Relaxed point defects in AgMg2InTe4 (I-42m)

Each is one defect in a periodic cell, named by the atoms that it adds and removes. Nearby atoms may have rearranged, and its site needn't be the most stable one. Unless it was free, the lattice is the bulk crystal's, which may come from another functional.

Co in place of one In atom (Ag6CoIn5Mg12Te24, atomic moments summing to 1.9 μB), loosely relaxed in r2SCAN+rVV10:
48
Lattice="3.2419 -9.7258 -6.3592 3.2419 9.7258 -6.3592 9.7258 -3.2419 6.3592" pbc="T T T"
Mg 6.496 -3.213 -9.504
Mg 9.691 -0.007 -9.478
Mg 6.496 3.201 -9.484
Te 4.856 -4.858 -7.959
Te 7.949 -1.472 -7.862
Te 5.026 1.462 -7.862
In 6.498 -6.489 -6.366
Ag 9.676 -3.162 -6.406
Ag 3.303 3.173 -6.415
In 6.481 6.488 -6.355
Ag 3.293 -3.207 -6.29
Co 6.483 -0.009 -6.33
Ag 9.65 3.184 -6.312
Te 4.977 -1.505 -4.879
Te 7.985 1.494 -4.87
Te 4.875 -8.108 -4.753
Te 14.592 -4.858 -4.764
Te 8.113 -4.832 -4.772
Te 4.845 4.856 -4.762
Te 11.36 -1.631 -4.746
Mg 9.719 -6.482 -3.182
Mg 6.442 -3.195 -3.23
Mg 3.288 -0.039 -3.234
Mg 9.675 0.02 -3.226
Mg 6.512 3.195 -3.239
Mg 12.97 3.232 -3.172
Mg 9.715 6.481 -3.175
Mg 13 -3.241 -3.124
Te 11.358 -11.352 -1.61
Te 8.106 -8.095 -1.582
Te 11.35 -4.889 -1.585
Te 4.883 -4.843 -1.605
Te 1.632 -1.61 -1.624
Te 8.094 -1.629 -1.61
Te 4.868 1.616 -1.63
Te 11.346 1.587 -1.611
Te 8.065 4.866 -1.609
In 9.751 -9.718 0.018
In 9.7 -3.264 0.006
Ag 0.015 0 0.002
Ag 6.46 -0.015 -0.011
In 9.718 3.238 0.006
Te 11.386 -8.111 1.637
Te 8.071 -4.897 1.609
Te 4.842 -1.604 1.633
Te 11.361 -1.633 1.579
Te 8.089 1.603 1.598
Mg 9.742 -0.004 3.171

Co in place of one In atom (Ag6CoIn5Mg12Te24, charge +2, atomic moments summing to 1.9 μB), loosely relaxed in r2SCAN+rVV10:
48
Lattice="3.2419 -9.7258 -6.3592 3.2419 9.7258 -6.3592 9.7258 -3.2419 6.3592" pbc="T T T"
Mg 6.482 -3.233 -9.478
Mg 9.698 0.01 -9.429
Mg 6.526 3.202 -9.44
Te 4.863 -4.888 -7.931
Te 7.956 -1.503 -7.779
Te 5.002 1.464 -7.787
Ag 9.727 -3.223 -6.394
Co 6.487 -0.015 -6.355
In 6.495 -6.537 -6.341
Ag 3.263 -3.251 -6.316
Ag 9.668 3.219 -6.344
Te 4.997 -1.506 -4.963
Te 7.959 1.491 -4.947
Te 8.126 -4.86 -4.787
Te 14.625 -4.842 -4.753
Te 4.821 4.877 -4.788
Te 4.845 -8.151 -4.73
Te 11.373 -1.65 -4.75
Mg 3.283 0.008 -3.278
Mg 9.704 0.013 -3.25
Mg 6.482 3.234 -3.257
Mg 9.726 -6.499 -3.168
Mg 6.486 -3.218 -3.244
Mg 9.707 6.496 -3.165
Mg 12.998 -3.266 -3.108
Te 1.65 -1.583 -1.671
Te 11.377 -11.361 -1.614
Te 11.342 -4.893 -1.566
Te 4.879 -4.808 -1.578
Te 8.063 -1.581 -1.635
Te 4.886 1.599 -1.645
Te 11.33 1.619 -1.635
Te 8.079 4.843 -1.62
Te 8.119 -8.104 -1.529
Ag 12.973 -0.016 -0.063
In 9.791 -9.747 0.035
In 3.217 -3.184 0.019
In 9.67 -3.245 -0.02
Ag 0.024 -0.022 -0.029
Ag 6.437 -0.016 0.015
In 9.72 3.241 0.039
Te 11.348 -1.615 1.534
Te 8.05 -4.878 1.594
Te 8.083 1.594 1.599
Te 11.413 -8.123 1.663
Te 4.824 -1.582 1.659
Mg 9.73 -6.474 3.167
Mg 9.742 -0.003 3.166

Co in place of one In atom (Ag6CoIn5Mg12Te24, charge -2, atomic moments summing to 1.9 μB), relaxed in r2SCAN+rVV10:
48
Lattice="3.2419 -9.7258 -6.3592 3.2419 9.7258 -6.3592 9.7258 -3.2419 6.3592" pbc="T T T"
Ag 6.489 -0.006 -12.682
Mg 6.56 -3.196 -9.478
Mg 9.633 -0.082 -9.451
Mg 6.405 3.165 -9.446
Te 4.853 -4.854 -7.97
Te 7.923 -1.479 -7.858
Te 5.016 1.437 -7.864
Ag 9.615 -3.149 -6.473
Ag 3.36 3.137 -6.472
In 6.483 -6.494 -6.368
In 6.488 6.455 -6.359
Ag 3.288 -3.204 -6.269
In 12.941 -0.007 -6.328
Co 6.538 0.052 -6.267
Ag 9.694 3.215 -6.307
Te 4.975 -1.506 -4.895
Te 8.107 -4.848 -4.765
Te 11.321 -1.662 -4.755
Te 8.056 1.561 -4.819
Te 4.846 4.845 -4.76
Te 4.867 -8.094 -4.729
Te 14.586 -4.874 -4.728
Mg 6.395 -3.182 -3.274
Mg 3.305 -0.085 -3.272
Mg 9.71 -6.478 -3.183
Mg 9.689 0.047 -3.241
Mg 6.544 3.198 -3.245
Mg 12.967 3.22 -3.166
Mg 9.702 6.469 -3.175
Mg 13.02 -3.174 -3.115
Te 11.34 -11.354 -1.599
Te 8.094 -8.117 -1.61
Te 4.876 -4.866 -1.626
Te 11.356 -4.878 -1.606
Te 1.628 -1.615 -1.607
Te 8.093 -1.632 -1.633
Te 4.854 1.616 -1.643
Te 11.361 1.581 -1.59
Te 8.072 4.867 -1.589
In 9.737 -3.228 -0.013
Ag 6.47 -0.004 -0.02
In 9.745 3.249 -0.014
Te 11.36 -8.12 1.617
Te 8.111 -4.863 1.607
Te 4.846 -1.608 1.618
Te 11.371 -1.608 1.593
Te 8.099 1.615 1.598
Mg 9.736 -0.009 3.177

Co in place of one In atom (Ag6CoIn5Mg12Te24, charge -1, atomic moments summing to 2.6 μB), relaxed in r2SCAN+rVV10:
48
Lattice="3.2419 -9.7258 -6.3592 3.2419 9.7258 -6.3592 9.7258 -3.2419 6.3592" pbc="T T T"
Ag 6.5 -0.006 -12.703
Mg 6.528 -3.199 -9.486
Mg 9.676 -0.04 -9.467
Mg 6.459 3.195 -9.473
Te 4.862 -4.858 -7.957
Te 7.994 -1.519 -7.863
Te 4.98 1.512 -7.865
In 6.495 -6.493 -6.361
Ag 9.688 -3.183 -6.411
Co 6.482 -0.005 -6.372
Ag 3.288 3.181 -6.418
In 6.482 6.475 -6.359
Ag 3.303 -3.198 -6.286
In 12.977 0.004 -6.337
Ag 9.656 3.186 -6.306
Te 4.979 -1.504 -4.86
Te 7.985 1.499 -4.866
Te 8.115 -4.853 -4.758
Te 4.838 4.864 -4.759
Te 4.873 -8.106 -4.739
Te 14.59 -4.861 -4.744
Te 11.361 -1.637 -4.742
Mg 6.514 3.191 -3.257
Mg 9.724 -6.48 -3.174
Mg 6.438 -3.197 -3.245
Mg 3.289 -0.044 -3.248
Mg 9.67 0.028 -3.25
Mg 12.965 3.225 -3.172
Mg 9.707 6.472 -3.176
Mg 13.016 -3.201 -3.114
Te 11.348 -11.357 -1.602
Te 8.106 -8.104 -1.59
Te 11.362 -4.877 -1.591
Te 4.881 -4.85 -1.614
Te 1.631 -1.613 -1.623
Te 8.094 -1.628 -1.618
Te 4.862 1.616 -1.629
Te 11.333 1.589 -1.615
Te 8.072 4.845 -1.613
In 9.714 -3.251 -0.006
Ag 6.47 -0.007 -0.009
In 9.733 3.245 -0.007
Te 11.381 -8.106 1.624
Te 8.084 -4.884 1.603
Te 4.847 -1.606 1.622
Te 11.343 -1.622 1.598
Te 8.1 1.615 1.602
Mg 9.734 -0.001 3.184

Co in place of one In atom (Ag6CoIn5Mg12Te24, charge +1, atomic moments summing to 1.3 μB), relaxed in r2SCAN+rVV10:
48
Lattice="3.2419 -9.7258 -6.3592 3.2419 9.7258 -6.3592 9.7258 -3.2419 6.3592" pbc="T T T"
Mg 6.475 -3.224 -9.49
Mg 6.509 3.196 -9.457
Mg 9.672 -0.005 -9.432
Te 4.847 -4.882 -7.947
Te 7.946 -1.523 -7.811
Te 4.993 1.467 -7.832
In 6.488 -6.521 -6.36
Ag 9.695 -3.203 -6.403
Ag 3.264 -3.234 -6.304
Co 6.484 -0.004 -6.347
In 13.006 -0.029 -6.328
Ag 9.662 3.219 -6.329
Te 4.971 -1.519 -4.936
Te 7.968 1.51 -4.913
Te 8.111 -4.856 -4.776
Te 14.603 -4.857 -4.766
Te 4.823 4.869 -4.784
Te 4.854 -8.14 -4.737
Te 11.352 -1.654 -4.741
Mg 3.3 0.007 -3.282
Mg 9.69 0.031 -3.253
Mg 6.489 3.226 -3.257
Mg 9.708 -6.499 -3.168
Mg 6.474 -3.19 -3.25
Mg 9.703 6.49 -3.176
Mg 13.002 -3.26 -3.12
Te 1.655 -1.583 -1.67
Te 11.364 -11.366 -1.615
Te 11.34 -4.893 -1.583
Te 4.88 -4.819 -1.593
Te 8.078 -1.588 -1.631
Te 4.881 1.607 -1.637
Te 11.347 1.604 -1.637
Te 8.064 4.858 -1.618
Te 8.097 -8.111 -1.536
Ag 13.002 -0.043 -0.075
In 3.219 -3.2 0.007
In 9.693 -3.235 -0.024
Ag 0.024 -0.023 -0.022
Ag 6.44 -0.025 0.011
In 9.714 3.234 0.011
Te 11.355 -1.606 1.549
Te 11.397 -8.124 1.641
Te 8.069 -4.867 1.589
Te 8.075 1.6 1.598
Te 4.817 -1.586 1.653
Mg 9.732 -6.473 3.163
Mg 9.728 -0.006 3.164

Cu in place of one In atom (Ag6CuIn5Mg12Te24, charge -2), relaxed in r2SCAN+rVV10:
48
Lattice="3.2419 -9.7258 -6.3592 3.2419 9.7258 -6.3592 9.7258 -3.2419 6.3592" pbc="T T T"
Ag 6.48 -0.003 -12.677
Mg 6.58 -3.19 -9.468
Mg 9.654 -0.085 -9.471
Mg 6.401 3.185 -9.463
Te 4.862 -4.845 -7.962
Te 7.988 -1.507 -7.864
Te 4.99 1.499 -7.867
In 6.483 -6.491 -6.36
Ag 9.652 -3.181 -6.44
Cu 6.486 -0.006 -6.363
Ag 3.327 3.164 -6.438
In 6.489 6.444 -6.359
Ag 3.316 -3.165 -6.272
In 12.939 0.007 -6.335
Ag 9.65 3.166 -6.269
Te 4.985 -1.494 -4.857
Te 7.985 1.488 -4.86
Te 8.103 -4.848 -4.754
Te 11.327 -1.642 -4.75
Te 4.864 -8.094 -4.726
Te 14.588 -4.871 -4.713
Te 4.854 4.842 -4.746
Mg 6.391 -3.184 -3.255
Mg 3.302 -0.088 -3.252
Mg 9.662 0.068 -3.26
Mg 6.562 3.165 -3.261
Mg 9.716 -6.473 -3.176
Mg 12.966 3.223 -3.169
Mg 9.713 6.468 -3.181
Mg 13.029 -3.148 -3.11
Te 11.338 -11.346 -1.598
Te 8.087 -8.106 -1.612
Te 4.88 -4.881 -1.616
Te 11.367 -4.864 -1.61
Te 1.621 -1.62 -1.596
Te 8.106 -1.635 -1.638
Te 4.849 1.623 -1.636
Te 11.347 1.589 -1.597
Te 8.083 4.853 -1.601
In 9.735 -3.234 -0.011
Ag 6.486 -0.001 -0.038
In 9.749 3.256 -0.004
Te 11.367 -8.095 1.596
Te 8.102 -4.878 1.595
Te 4.863 -1.614 1.599
Te 11.363 -1.619 1.609
Te 8.103 1.619 1.6
Mg 9.741 0 3.185

Cu in place of one In atom (Ag6CuIn5Mg12Te24, atomic moments summing to 1.4 μB), relaxed in r2SCAN+rVV10:
48
Lattice="3.2419 -9.7258 -6.3592 3.2419 9.7258 -6.3592 9.7258 -3.2419 6.3592" pbc="T T T"
Mg 6.504 -3.226 -9.505
Mg 9.664 -0.037 -9.468
Mg 6.47 3.179 -9.473
Te 4.852 -4.867 -7.958
Te 7.936 -1.518 -7.86
Te 4.981 1.451 -7.866
In 6.488 -6.501 -6.366
Ag 9.662 -3.177 -6.425
Ag 3.304 3.163 -6.42
In 6.476 6.487 -6.352
Ag 3.289 -3.202 -6.293
Cu 6.518 0.027 -6.329
In 12.984 -0.007 -6.341
Ag 9.664 3.196 -6.315
Te 4.985 -1.511 -4.9
Te 14.599 -4.859 -4.752
Te 8.107 -4.846 -4.772
Te 11.338 -1.635 -4.756
Te 7.988 1.505 -4.844
Te 4.849 4.846 -4.767
Te 4.864 -8.121 -4.747
Mg 9.704 -6.486 -3.176
Mg 6.457 -3.186 -3.237
Mg 3.312 -0.027 -3.249
Mg 9.7 0.045 -3.224
Mg 6.528 3.217 -3.229
Mg 9.715 6.49 -3.175
Mg 12.99 -3.231 -3.137
Te 11.358 -11.353 -1.606
Te 8.084 -8.116 -1.575
Te 4.874 -4.852 -1.607
Te 11.342 -4.887 -1.594
Te 1.651 -1.6 -1.633
Te 8.095 -1.607 -1.618
Te 4.879 1.619 -1.627
Te 11.366 1.599 -1.598
Te 8.083 4.873 -1.596
In 9.71 -3.244 -0.008
Ag 0.012 -0.011 -0.001
Ag 6.464 -0.013 -0.006
In 9.729 3.242 0.018
Te 11.39 -8.11 1.628
Te 8.08 -4.882 1.609
Te 4.839 -1.601 1.63
Te 11.36 -1.624 1.587
Te 8.086 1.611 1.603
Mg 9.738 -6.484 3.186
Mg 9.733 -0.003 3.172

Cu in place of one In atom (Ag6CuIn5Mg12Te24, charge +2, atomic moments summing to 1.3 μB), relaxed in r2SCAN+rVV10:
48
Lattice="3.2419 -9.7258 -6.3592 3.2419 9.7258 -6.3592 9.7258 -3.2419 6.3592" pbc="T T T"
Mg 6.511 -3.224 -9.505
Mg 6.511 3.219 -9.479
Mg 9.687 -0.018 -9.45
Te 4.887 -4.863 -7.932
Te 5.018 1.506 -7.857
Te 7.985 -1.534 -7.842
Ag 9.686 -3.215 -6.404
Cu 6.482 -0.022 -6.383
In 6.504 -6.52 -6.319
Ag 3.286 -3.226 -6.33
In 13.006 -0.018 -6.313
Ag 9.63 3.178 -6.336
In 6.466 6.521 -6.339
Te 5.002 -1.504 -4.923
Te 7.953 1.479 -4.895
Te 8.139 -4.854 -4.754
Te 14.617 -4.847 -4.761
Te 11.347 -1.657 -4.752
Te 4.821 4.842 -4.811
Te 4.852 -8.145 -4.743
Mg 3.291 -0.007 -3.254
Mg 6.466 -3.213 -3.225
Mg 9.682 0.004 -3.228
Mg 6.494 3.234 -3.239
Mg 12.97 3.243 -3.171
Mg 9.713 6.501 -3.169
Mg 9.739 -6.5 -3.133
Mg 13.02 -3.228 -3.117
Te 1.642 -1.585 -1.65
Te 11.372 -11.349 -1.609
Te 11.367 -4.859 -1.561
Te 4.878 -4.829 -1.584
Te 8.075 -1.612 -1.611
Te 4.875 1.62 -1.64
Te 11.325 1.604 -1.625
Te 8.075 4.868 -1.612
Te 8.1 -8.114 -1.542
Ag 12.99 -0.06 -0.098
In 9.678 -3.25 0.021
Ag 0.013 -0.014 -0.019
Ag 6.44 -0.011 -0.022
In 9.713 3.245 0.044
Te 11.406 -8.087 1.632
Te 8.039 -4.91 1.6
Te 4.847 -1.581 1.629
Te 11.358 -1.608 1.558
Te 8.07 1.597 1.596
Mg 9.738 0.015 3.18

Cu in place of one In atom (Ag6CuIn5Mg12Te24, charge -4), relaxed in r2SCAN+rVV10:
48
Lattice="3.2419 -9.7258 -6.3592 3.2419 9.7258 -6.3592 9.7258 -3.2419 6.3592" pbc="T T T"
Ag 6.379 -0.075 -12.47
Mg 9.703 -0.027 -9.492
Mg 6.479 3.225 -9.477
Mg 6.614 -3.24 -9.417
Te 4.815 -4.844 -7.939
Te 7.982 -1.438 -7.886
Te 5.026 1.521 -7.886
Ag 9.759 -3.06 -6.539
Ag 3.415 3.279 -6.5
In 6.453 -6.517 -6.373
Cu 6.434 -0.028 -6.335
Ag 3.23 -3.217 -6.169
Ag 9.569 3.116 -5.96
Te 8.177 -4.795 -4.952
Te 4.841 -8.125 -4.761
Te 4.945 -1.528 -4.813
Te 11.347 -1.596 -4.738
Te 7.883 1.419 -4.727
Te 4.864 4.875 -4.706
Te 14.513 -4.926 -4.58
Mg 6.465 -3.259 -3.318
Mg 3.222 -0.027 -3.295
Mg 9.638 -6.407 -3.222
Mg 9.691 0.038 -3.226
Mg 6.483 3.214 -3.218
Mg 12.973 -3.092 -3.074
Te 7.865 -7.827 -1.661
Te 5.24 -5.154 -1.745
Te 1.414 -1.343 -1.678
Te 11.528 -11.477 -1.624
Te 11.35 -4.884 -1.604
Te 8.068 -1.627 -1.631
Te 4.837 1.585 -1.618
Te 11.347 1.658 -1.612
Te 8.138 4.865 -1.626
In 3.25 -3.353 -0.404
In 9.654 -9.672 -0.275
In 9.7 -3.243 -0.031
In 9.727 3.253 0.031
Ag 6.42 -0.059 0.065
Te 11.398 -1.552 1.446
Te 8.079 -4.854 1.59
Te 4.796 -1.665 1.637
Te 8.075 1.606 1.639
Te 11.303 -8.139 1.667
Mg 9.761 -6.415 3.178
Mg 6.51 -3.172 3.164
Mg 9.787 -0.059 3.154

Cu in place of one In atom (Ag6CuIn5Mg12Te24, charge -1, atomic moments summing to 0.7 μB), relaxed in r2SCAN+rVV10:
48
Lattice="3.2419 -9.7258 -6.3592 3.2419 9.7258 -6.3592 9.7258 -3.2419 6.3592" pbc="T T T"
Ag 6.473 -0.002 -12.684
Mg 6.531 -3.212 -9.488
Mg 9.686 -0.046 -9.496
Mg 6.449 3.174 -9.471
Te 4.848 -4.847 -7.958
Te 7.961 -1.467 -7.89
Te 5 1.44 -7.88
In 6.48 -6.487 -6.366
Ag 9.642 -3.167 -6.428
Ag 3.333 3.142 -6.407
In 6.486 6.448 -6.355
Ag 3.288 -3.187 -6.274
Cu 6.493 -0.011 -6.317
In 12.957 0.004 -6.341
Ag 9.658 3.169 -6.285
Te 4.951 -1.505 -4.854
Te 8.093 -4.836 -4.763
Te 11.329 -1.639 -4.751
Te 8.009 1.496 -4.846
Te 4.869 -8.105 -4.743
Te 14.581 -4.877 -4.734
Te 4.86 4.833 -4.738
Mg 9.704 -6.479 -3.186
Mg 6.396 -3.185 -3.239
Mg 3.28 -0.089 -3.22
Mg 9.672 0.044 -3.227
Mg 6.541 3.152 -3.233
Mg 12.971 3.22 -3.164
Mg 9.714 6.466 -3.175
Mg 12.988 -3.22 -3.128
Te 11.342 -11.354 -1.601
Te 8.092 -8.104 -1.602
Te 4.881 -4.88 -1.607
Te 11.341 -4.889 -1.595
Te 1.612 -1.628 -1.583
Te 8.098 -1.64 -1.624
Te 4.843 1.611 -1.624
Te 11.363 1.571 -1.583
Te 8.065 4.857 -1.596
In 9.715 -3.251 0.002
Ag 6.472 -0.014 -0.03
In 9.728 3.233 0.006
Te 11.371 -8.12 1.626
Te 8.09 -4.893 1.609
Te 4.858 -1.624 1.609
Te 11.363 -1.64 1.606
Te 8.087 1.603 1.602
Mg 9.739 -0.007 3.181

Cu in place of one In atom (Ag6CuIn5Mg12Te24, charge +1, atomic moments summing to 0.7 μB), relaxed in r2SCAN+rVV10:
48
Lattice="3.2419 -9.7258 -6.3592 3.2419 9.7258 -6.3592 9.7258 -3.2419 6.3592" pbc="T T T"
Mg 6.49 -3.233 -9.51
Mg 9.663 -0.028 -9.464
Mg 6.482 3.184 -9.475
Te 4.854 -4.873 -7.959
Te 7.922 -1.513 -7.86
Te 4.997 1.442 -7.867
Ag 9.658 -3.178 -6.426
Ag 3.3 3.161 -6.434
In 6.489 -6.501 -6.349
Ag 3.288 -3.208 -6.308
Cu 6.518 0.023 -6.318
In 12.991 -0.012 -6.325
Ag 9.666 3.198 -6.333
In 6.471 6.496 -6.339
Te 4.981 -1.519 -4.915
Te 7.991 1.513 -4.864
Te 4.858 -8.131 -4.755
Te 14.606 -4.855 -4.765
Te 8.112 -4.834 -4.772
Te 11.328 -1.641 -4.757
Te 4.842 4.835 -4.778
Mg 9.705 -6.493 -3.171
Mg 6.455 -3.185 -3.221
Mg 3.32 -0.023 -3.24
Mg 9.697 0.047 -3.214
Mg 6.529 3.227 -3.221
Mg 9.718 6.496 -3.172
Mg 12.992 -3.246 -3.137
Te 11.36 -11.352 -1.606
Te 8.088 -8.122 -1.569
Te 11.34 -4.889 -1.592
Te 4.87 -4.849 -1.6
Te 1.656 -1.595 -1.637
Te 8.098 -1.607 -1.611
Te 4.886 1.626 -1.628
Te 11.368 1.605 -1.602
Te 8.081 4.883 -1.593
In 9.71 -3.246 0.013
Ag 0.013 -0.015 -0.017
Ag 6.453 -0.02 -0.015
In 9.722 3.239 0.033
Te 11.397 -8.102 1.628
Te 8.071 -4.886 1.607
Te 4.839 -1.596 1.633
Te 11.376 -1.618 1.58
Te 8.076 1.599 1.596
Mg 9.742 -6.475 3.186
Mg 9.73 -0.004 3.172

Cu in place of one In atom (Ag6CuIn5Mg12Te24, charge +3, atomic moments summing to 0.7 μB), relaxed in r2SCAN+rVV10:
48
Lattice="3.2419 -9.7258 -6.3592 3.2419 9.7258 -6.3592 9.7258 -3.2419 6.3592" pbc="T T T"
Mg 6.511 -3.226 -9.498
Mg 6.53 3.222 -9.47
Mg 9.694 -0.008 -9.431
Te 4.889 -4.867 -7.917
Te 7.984 -1.545 -7.814
Te 5.01 1.518 -7.834
Ag 9.689 -3.224 -6.411
Cu 6.484 -0.02 -6.39
In 6.507 -6.532 -6.314
Ag 3.275 -3.236 -6.333
In 13.01 -0.036 -6.31
Ag 9.627 3.181 -6.333
In 6.453 6.529 -6.337
Te 4.994 -1.518 -4.964
Te 7.948 1.485 -4.916
Te 8.144 -4.856 -4.762
Te 14.631 -4.839 -4.765
Te 11.345 -1.669 -4.753
Te 4.807 4.839 -4.82
Te 4.845 -8.164 -4.74
Mg 3.299 0.001 -3.272
Mg 6.478 -3.209 -3.235
Mg 9.691 0.006 -3.235
Mg 6.494 3.244 -3.244
Mg 9.712 6.503 -3.17
Mg 9.743 -6.499 -3.124
Mg 13.027 -3.233 -3.11
Te 1.643 -1.578 -1.664
Te 11.377 -11.354 -1.612
Te 4.885 -4.819 -1.569
Te 8.063 -1.596 -1.612
Te 4.884 1.608 -1.635
Te 11.324 1.609 -1.623
Te 8.076 4.866 -1.608
Te 8.1 -8.111 -1.518
Te 11.366 -4.857 -1.548
Ag 12.976 -0.059 -0.108
In 9.672 -3.239 0.018
Ag 6.439 -0.014 -0.013
In 9.714 3.249 0.052
Te 11.412 -8.1 1.626
Te 8.034 -4.91 1.59
Te 4.836 -1.576 1.631
Te 11.355 -1.598 1.55
Te 8.065 1.598 1.597
Mg 9.733 -6.485 3.181
Mg 9.738 0.024 3.182
Ag 9.741 -3.26 6.327

Mn in place of one In atom (Ag6In5Mg12MnTe24, charge +4, atomic moments summing to 3.8 μB), relaxed in r2SCAN+rVV10:
48
Lattice="3.2419 -9.7258 -6.3592 3.2419 9.7258 -6.3592 9.7258 -3.2419 6.3592" pbc="T T T"
Mg 6.515 -3.21 -9.525
Mg 9.72 0.01 -9.484
Mg 6.525 3.218 -9.493
Te 4.909 -4.846 -7.92
Te 8.065 -1.574 -7.869
Te 4.934 1.578 -7.864
Ag 3.249 -3.265 -6.369
Ag 9.735 -3.244 -6.395
Mn 6.489 -0.008 -6.398
Ag 9.666 3.221 -6.388
In 6.524 -6.518 -6.311
In 12.999 -0.004 -6.295
In 6.475 6.506 -6.325
Te 4.945 -1.554 -4.903
Te 8.03 1.535 -4.879
Te 4.845 -8.149 -4.77
Te 8.164 -4.849 -4.77
Te 14.599 -4.837 -4.776
Te 11.339 -1.664 -4.76
Te 4.805 4.843 -4.812
Mg 6.486 -3.237 -3.229
Mg 3.264 -0.002 -3.238
Mg 9.697 -0.022 -3.211
Mg 6.474 3.238 -3.245
Mg 12.967 3.231 -3.161
Mg 9.716 6.49 -3.154
Mg 9.749 -6.478 -3.13
Mg 12.993 -3.23 -3.126
Te 11.375 -11.352 -1.582
Te 4.877 -4.832 -1.596
Te 1.629 -1.599 -1.629
Te 8.057 -1.615 -1.606
Te 4.881 1.606 -1.633
Te 11.313 1.594 -1.614
Te 8.064 4.845 -1.616
Te 8.112 -8.109 -1.547
Te 11.364 -4.851 -1.538
Ag 12.932 -0.017 -0.055
In 9.657 -3.247 0.034
Ag 6.45 -0.004 -0.015
In 9.701 3.234 0.038
Te 11.413 -8.088 1.633
Te 8.029 -4.93 1.604
Te 4.872 -1.58 1.609
Te 11.34 -1.606 1.566
Te 8.059 1.584 1.602
Mg 9.758 0.032 3.201
Ag 9.735 -3.273 6.33

Mn in place of one In atom (Ag6In5Mg12MnTe24, charge +2, atomic moments summing to 2.4 μB), loosely relaxed in r2SCAN+rVV10:
48
Lattice="3.2419 -9.7258 -6.3592 3.2419 9.7258 -6.3592 9.7258 -3.2419 6.3592" pbc="T T T"
Mg 6.488 -3.237 -9.52
Mg 9.723 0.008 -9.476
Te 4.886 -4.865 -7.926
Te 4.95 1.57 -7.865
Te 8.04 -1.573 -7.846
Ag 9.75 -3.249 -6.372
Mn 6.478 -0.008 -6.406
Ag 9.676 3.218 -6.366
In 6.502 -6.526 -6.332
Ag 3.258 -3.244 -6.347
Te 4.971 -1.532 -4.89
Te 7.989 1.523 -4.88
Te 8.137 -4.863 -4.765
Te 14.616 -4.848 -4.763
Te 11.372 -1.635 -4.758
Te 4.825 4.862 -4.8
Te 4.853 -8.151 -4.746
Mg 6.502 -3.244 -3.207
Mg 3.255 0.018 -3.227
Mg 9.698 -0.034 -3.214
Mg 6.451 3.243 -3.218
Mg 12.968 3.231 -3.179
Mg 9.711 6.495 -3.167
Mg 3.29 -6.494 -3.149
Mg 9.742 -6.492 -3.149
Mg 12.993 -3.254 -3.146
Te 1.633 -1.6 -1.652
Te 11.376 -11.358 -1.614
Te 8.114 -8.107 -1.551
Te 11.358 -4.857 -1.561
Te 4.871 -4.826 -1.586
Te 8.06 -1.605 -1.6
Te 4.879 1.599 -1.617
Te 11.311 1.607 -1.636
Te 8.084 4.841 -1.625
In 9.785 -9.737 0.016
In 9.668 -3.251 0.007
In 3.222 -3.201 0.009
Ag 0.016 -0.017 -0.026
Ag 6.451 -0.012 0.025
Ag 12.936 -0.009 -0.041
In 9.715 3.241 0.032
Te 11.4 -8.098 1.635
Te 8.048 -4.903 1.61
Te 4.84 -1.599 1.635
Te 11.333 -1.616 1.567
Te 8.085 1.606 1.607
Mg 9.736 0.015 3.183

Mn in place of one In atom (Ag6In5Mg12MnTe24, atomic moments summing to 3.8 μB), relaxed in r2SCAN+rVV10:
48
Lattice="3.2419 -9.7258 -6.3592 3.2419 9.7258 -6.3592 9.7258 -3.2419 6.3592" pbc="T T T"
Ag 6.488 0 -12.704
Mg 6.502 -3.24 -9.522
Mg 9.73 -0.014 -9.516
Mg 6.49 3.211 -9.503
Te 4.853 -4.856 -7.961
Te 8.036 -1.545 -7.94
Te 4.93 1.533 -7.931
In 6.485 -6.487 -6.363
Ag 9.697 -3.208 -6.396
Ag 3.28 3.198 -6.385
In 6.49 6.477 -6.352
Ag 3.25 -3.233 -6.315
Mn 6.486 -0.008 -6.346
In 12.98 0 -6.343
Ag 9.704 3.22 -6.334
Te 8.103 -4.838 -4.766
Te 4.898 -1.564 -4.819
Te 11.331 -1.626 -4.756
Te 8.061 1.57 -4.816
Te 4.865 4.843 -4.757
Te 4.875 -8.113 -4.749
Te 14.593 -4.856 -4.746
Mg 9.715 -6.481 -3.189
Mg 6.436 -3.207 -3.215
Mg 12.961 -3.243 -3.153
Mg 3.255 -0.043 -3.202
Mg 9.697 0.032 -3.202
Mg 6.515 3.198 -3.206
Mg 9.727 6.483 -3.174
Te 11.357 -11.35 -1.602
Te 8.111 -8.1 -1.594
Te 4.88 -4.86 -1.603
Te 11.335 -4.883 -1.593
Te 1.618 -1.621 -1.593
Te 8.096 -1.624 -1.622
Te 4.852 1.617 -1.623
Te 11.361 1.602 -1.597
Te 8.089 4.864 -1.602
In 9.707 -3.244 0.001
Ag 6.47 -0.005 -0.023
In 9.73 3.24 0.019
Te 11.367 -8.115 1.63
Te 8.093 -4.878 1.61
Te 4.873 -1.617 1.608
Te 11.355 -1.625 1.594
Te 8.089 1.608 1.596
Mg 9.735 -6.487 3.186
Mg 9.732 0.001 3.177
